Relaxed point defects in Sc2Ge2O7 (Fd-3m)

Each is one defect in a periodic cell, named by the atoms that it adds and removes. Nearby atoms may have rearranged, and its site needn't be the most stable one. Unless it was free, the lattice is the bulk crystal's, which may come from another functional.

One O vacancy (Ge24O83Sc24), relaxed in r2SCAN:
131
Lattice="9.6071 -4.8036 4.8036 19.2143 0 0 14.4107 -4.8036 19.2143" pbc="T T T"
Sc 14.371 -0.071 0.103
O 10.803 -0.791 1.213
O 20.383 -0.804 1.167
O 3.647 -1.033 1.478
O 13.216 -1.212 1.659
Ge 14.383 -2.437 2.448
Ge 4.781 -2.348 2.36
Sc 9.718 -2.337 2.424
Sc 19.306 -2.305 2.404
O 22.785 -3.14 3.535
O 5.571 -1.148 3.541
O 11.244 -1.265 3.629
O 15.179 -1.251 3.637
O 8.41 -1.204 3.591
O 18.011 -1.198 3.593
O 20.823 -1.169 3.561
O 13.233 -3.302 3.737
O 10.764 -3.627 3.962
O 20.418 -3.611 4.01
Sc 7.21 -2.48 4.712
Sc 16.835 -2.426 4.794
Ge 21.613 -2.38 4.762
Ge 11.995 -2.584 4.982
O 8.824 -3.587 5.974
O 15.573 -3.606 5.995
O 18.421 -3.614 6.005
O 22.41 -3.607 5.996
O 25.218 -3.599 5.988
O 10.767 -1.57 6.016
O 20.42 -1.623 5.992
Ge 12.028 -4.526 6.912
Sc 24.037 -2.284 7.089
Sc 16.822 -4.79 7.203
Ge 21.61 -4.835 7.23
Sc 26.407 -4.762 7.248
Ge 9.565 -2.381 7.209
Ge 19.21 -2.403 7.202
Sc 14.597 -2.275 7.307
O 10.77 -3.581 8
O 20.414 -3.613 7.989
O 13.243 -3.893 8.234
O 8.353 -3.187 8.365
O 18.016 -3.181 8.407
O 22.763 -4.083 8.471
O 25.196 -3.652 8.823
O 15.633 -3.576 8.817
Sc 28.947 -4.874 9.529
Ge 14.386 -4.764 9.533
Ge 23.993 -4.863 9.627
Sc 19.222 -4.845 9.64
Sc 21.638 -2.5 9.555
Sc 12.022 -2.413 9.571
Ge 26.374 -2.417 9.575
O 32.427 -5.986 10.327
O 22.858 -6.168 10.498
O 13.603 -3.562 10.715
O 15.572 -5.552 10.779
O 25.231 -5.585 10.824
O 23.206 -3.671 10.831
O 10.812 -3.616 10.781
O 17.613 -3.584 10.821
O 20.413 -3.596 10.814
O 27.186 -3.573 10.803
O 17.989 -5.99 11.211
O 27.626 -6.009 11.206
Ge 16.797 -4.8 11.988
Sc 21.589 -4.814 12.037
Ge 26.445 -4.788 11.991
Sc 31.165 -4.781 12.066
O 15.611 -3.59 12.758
O 25.22 -3.604 12.79
O 15.992 -6.024 13.163
O 19.978 -5.984 13.207
O 22.831 -5.958 13.242
O 25.679 -6.001 13.2
O 29.605 -6.005 13.203
O 32.408 -6.028 13.184
O 17.968 -4.019 13.243
O 27.635 -4.014 13.183
O 10.833 -3.626 13.615
O 20.388 -3.589 13.631
Ge 26.445 -7.192 14.432
Ge 19.194 -4.796 14.418
Ge 28.821 -4.785 14.4
Sc 14.356 -4.863 14.475
Sc 23.952 -4.736 14.462
O 17.99 -6.021 15.158
O 27.616 -5.967 15.203
O 25.22 -6.403 15.601
O 34.775 -6.439 15.569
O 20.397 -5.598 15.612
O 29.975 -5.575 15.632
O 22.826 -5.989 16.016
O 32.39 -6.04 16.016
Sc 19.121 -7.224 16.67
Ge 24.015 -7.208 16.774
Ge 33.607 -7.23 16.804
Sc 28.846 -7.145 16.795
Sc 16.809 -4.776 16.84
Ge 21.632 -4.805 16.791
Sc 26.422 -4.764 16.821
Ge 31.191 -4.799 16.795
O 18.027 -6.038 17.947
O 22.811 -8.011 17.956
O 32.406 -7.978 18.019
O 20.877 -6.013 18.006
O 24.798 -6.019 18.011
O 27.604 -5.995 18.023
O 30.406 -5.988 18.02
O 34.392 -6.015 17.982
Sc 26.361 -7.265 19.115
Sc 19.405 -4.941 19.094
Ge 21.654 -7.237 19.2
Ge 31.197 -7.192 19.223
Sc 36.032 -7.199 19.172
Ge 24.013 -4.812 19.204
Ge 33.584 -4.825 19.182
O 22.833 -6.028 19.993
O 32.393 -5.997 20.001
O 22.408 -8.465 20.367
O 25.211 -8.422 20.392
O 31.995 -8.417 20.39
O 34.834 -8.38 20.413
O 37.622 -8.335 20.366
O 20.436 -6.433 20.376
O 29.982 -6.437 20.428
O 28.006 -8.438 20.475
O 30.031 -8.433 22.389
O 39.63 -8.35 22.359
O 22.768 -8.838 22.814
O 32.414 -8.824 22.823
